Relaxed structures: Im-3m Fe(110) on P4/nmm Ba2OTe(001)

9 cells of Fe(110) on 2 of Ba2OTe(001), with [1-1-1] along [110]; the film is strained by +2.0% and −3.9% in the plane and +1.1% along its normal. The learned potential PET-MAD placed the film on the substrate, for up to three pairs of terminations. DFT then relaxed up to 6 Å on each side of the interface, with the rest of the substrate held and the rest of the film rigid, and the same atoms of each slab alone.

The interface (Ba16Fe54O8Te8), relaxed in r2SCAN+rVV10:
86
Lattice="5.0417 5.0417 0 -5.0417 5.0417 0 0 0 43.2" pbc="T T F"
Ba 0.003 2.524 6.961
Ba 0.003 7.565 6.961
Te -2.519 5.045 7.282
Te 2.523 5.045 7.282
O 0.005 2.526 9.341
O 0.005 7.567 9.341
Ba 2.514 2.521 10.242
Ba -0.006 5.042 10.247
Ba 5.036 5.042 10.247
Ba 2.514 7.563 10.242
O -2.521 5.042 11.123
O 2.521 5.042 11.123
Te 0 2.521 13.208
Te 0 7.563 13.208
Ba -2.521 5.042 13.562
Ba 2.521 5.042 13.562
Ba 0 2.521 16.876
Ba 0 7.563 16.876
Te -2.521 5.042 17.23
Te 2.521 5.042 17.23
O 0 2.521 19.315
O 0 7.563 19.315
Ba -2.522 7.537 20.1
Ba -0.006 10.074 20.093
Ba -0.004 5.027 20.273
Ba 2.518 7.541 20.272
O 2.555 4.969 20.98
O -2.57 5.056 20.984
Te -0.206 2.661 23.523
Ba 2.711 4.807 23.458
Ba -2.73 5.181 23.464
Te 0.189 7.324 23.524
Fe -0.283 1.265 26.081
Fe 1.386 2.985 26.122
Fe -0.825 4.125 26.138
Fe 0.802 5.84 26.14
Fe -1.408 6.981 26.124
Fe 2.509 7.503 26.11
Fe 0.259 8.702 26.079
Fe 3.007 4.703 26.332
Fe -3.031 5.263 26.332
Fe -0.564 2.729 28.148
Fe 0.541 7.233 28.148
Fe -2.796 3.831 28.198
Fe 1.109 4.423 28.173
Fe -1.131 5.539 28.172
Fe 2.773 6.132 28.198
Fe -3.383 6.684 28.204
Fe -1.682 8.32 28.204
Fe -0.011 10.023 28.178
Fe -0.292 1.343 30.21
Fe 1.388 3.025 30.215
Fe -0.848 4.138 30.204
Fe 3.071 4.705 30.21
Fe -3.094 5.255 30.21
Fe 0.825 5.822 30.204
Fe -1.411 6.935 30.214
Fe 2.509 7.501 30.215
Fe 0.269 8.617 30.21
Fe -0.572 2.739 32.235
Fe -2.813 3.859 32.235
Fe 1.109 4.419 32.235
Fe -1.132 5.54 32.235
Fe 2.789 6.1 32.235
Fe -3.373 6.66 32.235
Fe 0.548 7.22 32.235
Fe -1.692 8.341 32.235
Fe -0.012 10.021 32.235
Fe -0.292 1.338 34.275
Fe 1.389 3.019 34.275
Fe -0.852 4.139 34.275
Fe 3.069 4.699 34.275
Fe -3.093 5.26 34.275
Fe 0.829 5.82 34.275
Fe -1.412 6.94 34.275
Fe 2.509 7.5 34.275
Fe 0.268 8.621 34.275
Fe -0.572 2.739 36.315
Fe -2.813 3.859 36.315
Fe 1.109 4.419 36.315
Fe -1.132 5.54 36.315
Fe 2.789 6.1 36.315
Fe -3.373 6.66 36.315
Fe 0.548 7.22 36.315
Fe -1.692 8.341 36.315
Fe -0.012 10.021 36.315

The strained slab of Im-3m Fe(110) alone (Fe54), relaxed in r2SCAN+rVV10:
54
Lattice="5.0417 5.0417 0 -5.0417 5.0417 0 0 0 24" pbc="T T F"
Fe -0.294 1.325 6.948
Fe 1.387 3.006 6.948
Fe -0.854 4.126 6.948
Fe 3.067 4.686 6.948
Fe -3.095 5.246 6.948
Fe 0.827 5.807 6.948
Fe -1.414 6.927 6.948
Fe 2.507 7.487 6.948
Fe 0.266 8.608 6.948
Fe -0.574 2.726 8.959
Fe -2.815 3.846 8.959
Fe 1.107 4.406 8.959
Fe -1.134 5.527 8.959
Fe 2.787 6.087 8.959
Fe -3.375 6.647 8.959
Fe 0.547 7.207 8.959
Fe -1.694 8.328 8.959
Fe -0.014 10.008 8.959
Fe -0.294 1.325 10.991
Fe 1.387 3.006 10.991
Fe -0.854 4.126 10.991
Fe 3.067 4.686 10.991
Fe -3.095 5.247 10.991
Fe 0.827 5.807 10.991
Fe -1.414 6.927 10.991
Fe 2.507 7.487 10.991
Fe 0.266 8.608 10.991
Fe -0.574 2.726 13.02
Fe -2.815 3.846 13.02
Fe 1.107 4.406 13.02
Fe -1.134 5.527 13.02
Fe 2.787 6.087 13.02
Fe -3.375 6.647 13.02
Fe 0.547 7.207 13.02
Fe -1.694 8.328 13.02
Fe -0.014 10.008 13.02
Fe -0.294 1.325 15.06
Fe 1.387 3.006 15.06
Fe -0.854 4.126 15.06
Fe 3.067 4.686 15.06
Fe -3.095 5.247 15.06
Fe 0.827 5.807 15.06
Fe -1.414 6.927 15.06
Fe 2.507 7.487 15.06
Fe 0.266 8.608 15.06
Fe -0.574 2.726 17.1
Fe -2.815 3.846 17.1
Fe 1.107 4.406 17.1
Fe -1.134 5.527 17.1
Fe 2.787 6.087 17.1
Fe -3.375 6.647 17.1
Fe 0.547 7.207 17.1
Fe -1.694 8.328 17.1
Fe -0.014 10.008 17.1
